Relaxed crystal structures

Zr(SCN)2S (P1), relaxed in r2SCAN+rVV10:
{"group": "P1", "cell": {"a": 6.52, "b": 4.902, "c": 5.655, "alpha": 74.71, "beta": 101.99, "gamma": 109.87}, "sites": [["Zr", "1a", 0.021, 0.0325, 0.9883], ["S", "1a", 0.0236, 0.5161, -0.0095], ["C", "1a", 0.296, 0.1089, 0.5296], ["C", "1a", 0.747, 0.9053, 0.453], ["N", "1a", 0.2302, 0.0133, 0.3489], ["N", "1a", 0.8111, 1.0045, 0.632], ["S", "1a", 0.3881, 0.262, 0.7672], ["S", "1a", 0.6593, 0.7504, 0.2163]]}

Ti(SCN)2S (P1), relaxed in r2SCAN+rVV10:
{"group": "P1", "cell": {"a": 6.415, "b": 4.766, "c": 5.49, "alpha": 77.95, "beta": 98.94, "gamma": 110.3}, "sites": [["Ti", "1a", 0.021, 0.055, 0.9883], ["S", "1a", 0.0248, 0.501, 0.9906], ["C", "1a", 0.2862, 0.0954, 0.5147], ["C", "1a", 0.7586, 0.8848, 0.4716], ["N", "1a", 0.2153, 0.0178, 0.3202], ["N", "1a", 0.8268, -0.0261, 0.6621], ["S", "1a", 0.3849, 0.2174, 0.7764], ["S", "1a", 0.6685, 0.7522, 0.2128]]}

Hf(SCN)2S (C2/m), relaxed in r2SCAN+rVV10:
{"group": "C2/m", "cell": {"a": 17.064, "b": 4.818, "c": 8.949, "beta": 112.33}, "sites": [["Hf", "4i", 0.0072, 0, 0.2008], ["C", "4i", 0.1131, 0, 0.5873], ["C", "4i", 0.1637, 0, 0.0975], ["N", "4i", 0.0798, 0, 0.681], ["N", "4i", 0.0866, 0, 0.0449], ["S", "4i", 0.1603, 0, 0.462], ["S", "4i", 0.2622, 0, 0.169], ["S", "4i", 0.4848, 0, 0.7738]]}

Zr(SCN)2S (P-1), relaxed in r2SCAN+rVV10:
{"group": "P-1", "cell": {"a": 8.118, "b": 4.898, "c": 9.114, "alpha": 81.09, "beta": 75.22, "gamma": 99.7}, "sites": [["Zr", "2i", 0.9985, -0.0809, 0.1979], ["S", "2i", 0.9807, 0.4312, 0.2135], ["N", "2i", 0.1831, 0.0679, 0.9635], ["C", "2i", 0.3369, 0.1813, 0.9107], ["S", "2i", 0.5335, 0.328, 0.8373], ["N", "2i", 0.1622, -0.0326, 0.3493], ["C", "2i", 0.2212, 0.0621, 0.4407], ["S", "2i", 0.3058, 0.2097, 0.5586]]}

Zr(SCN)2S (P-1), relaxed in r2SCAN:
{"group": "P-1", "cell": {"a": 9.218, "b": 4.876, "c": 9.049, "alpha": 86.32, "beta": 69.29, "gamma": 101.44}, "sites": [["Zr", "2i", 0.9888, 0.9522, 0.2013], ["S", "2i", 0.972, 0.4573, 0.2265], ["N", "2i", 0.1649, 0.0695, 0.9539], ["C", "2i", 0.3091, 0.1558, 0.9036], ["S", "2i", 0.4938, 0.2671, 0.8354], ["N", "2i", 0.1574, 1.0265, 0.3193], ["C", "2i", 0.2177, 0.0846, 0.4117], ["S", "2i", 0.3024, 0.1713, 0.5357]]}

Zr(SCN)2S (C2/m), relaxed in r2SCAN+rVV10:
{"group": "C2/m", "cell": {"a": 17.682, "b": 4.647, "c": 9.657, "beta": 115.88}, "sites": [["Zr", "4i", 0.0161, 0, 0.3272], ["C", "4i", 0.0952, 0, 0.0668], ["C", "4i", 0.1606, 0, 0.6423], ["N", "4i", 0.073, 0, 0.1644], ["N", "4i", 0.0851, 0, 0.6002], ["S", "4i", 0.1278, 0, 0.933], ["S", "4i", 0.2567, 0, 0.6877], ["S", "4i", 0.4394, 0, 0.636]]}
